Relaxed crystal structures

ScPtCd (P-62m), relaxed in r2SCAN:
{"group": "P-62m", "cell": {"a": 7.506, "c": 3.552}, "sites": [["Sc", "3g", 0.6022, 0, 0.5], ["Cd", "3f", 0.2721, 0, 0], ["Pt", "2c", "1/3", "2/3", 0], ["Pt", "1b", 0, 0, 0.5]]}

LaScSb (I4/mmm), relaxed in PBEsol:
{"group": "I4/mmm", "cell": {"a": 4.482, "c": 16.518}, "sites": [["La", "4e", 0, 0, 0.1741], ["Sc", "4c", 0, 0.5, 0], ["Sb", "4e", 0, 0, 0.3766]]}

ScReAl (Imma), relaxed in r2SCAN:
{"group": "Imma", "cell": {"a": 5.226, "b": 5.279, "c": 7.445}, "sites": [["Sc", "4e", 0, 0.25, 0.6166], ["Re", "4c", 0.25, 0.25, 0.25], ["Al", "4a", 0, 0, 0]]}

ScReAl (Cmcm), relaxed in r2SCAN:
{"group": "Cmcm", "cell": {"a": 5.243, "b": 9.154, "c": 8.574}, "sites": [["Sc", "8f", 0, 0.3384, 0.0665], ["Al", "4a", 0, 0, 0], ["Al", "4c", 0, 0.8306, 0.25], ["Re", "8g", 0.2369, 0.583, 0.25]]}
